Relaxed point defects in GdCoGa5 (P4/mmm)

Each is one defect in a periodic cell, named by the atoms that it adds and removes. Nearby atoms may have rearranged, and its site needn't be the most stable one. Unless it was free, the lattice is the bulk crystal's, which may come from another functional.

One interstitial H atom (Co2Ga10Gd2H, net moment 0.1 μB), relaxed in r2SCAN with the lattice free:
15
Lattice="0 0 -6.8192 4.2218 0.0555 6.8192 -0.1112 -8.4287 -13.6385" pbc="T T T"
Ga -0.069 -6.331 -15.776
Ga 2.078 -8.312 -15.734
Ga 2.015 -6.287 -13.643
Ga 2.078 -8.312 -11.552
Ga -0.069 -6.331 -11.509
Ga 1.989 -4.212 -8.959
Gd 4.128 -4.187 -6.824
Ga 2.039 -2.101 -6.824
Ga 1.989 -4.212 -4.688
Co 4.083 -4.188 -3.414
H 1.148 -1.156 -3.414
Co 0.112 -0.069 -3.414
Ga 4.047 -2.119 -2.104
Gd 0.013 -0.013 -0.004
Ga 4.047 -2.119 2.095
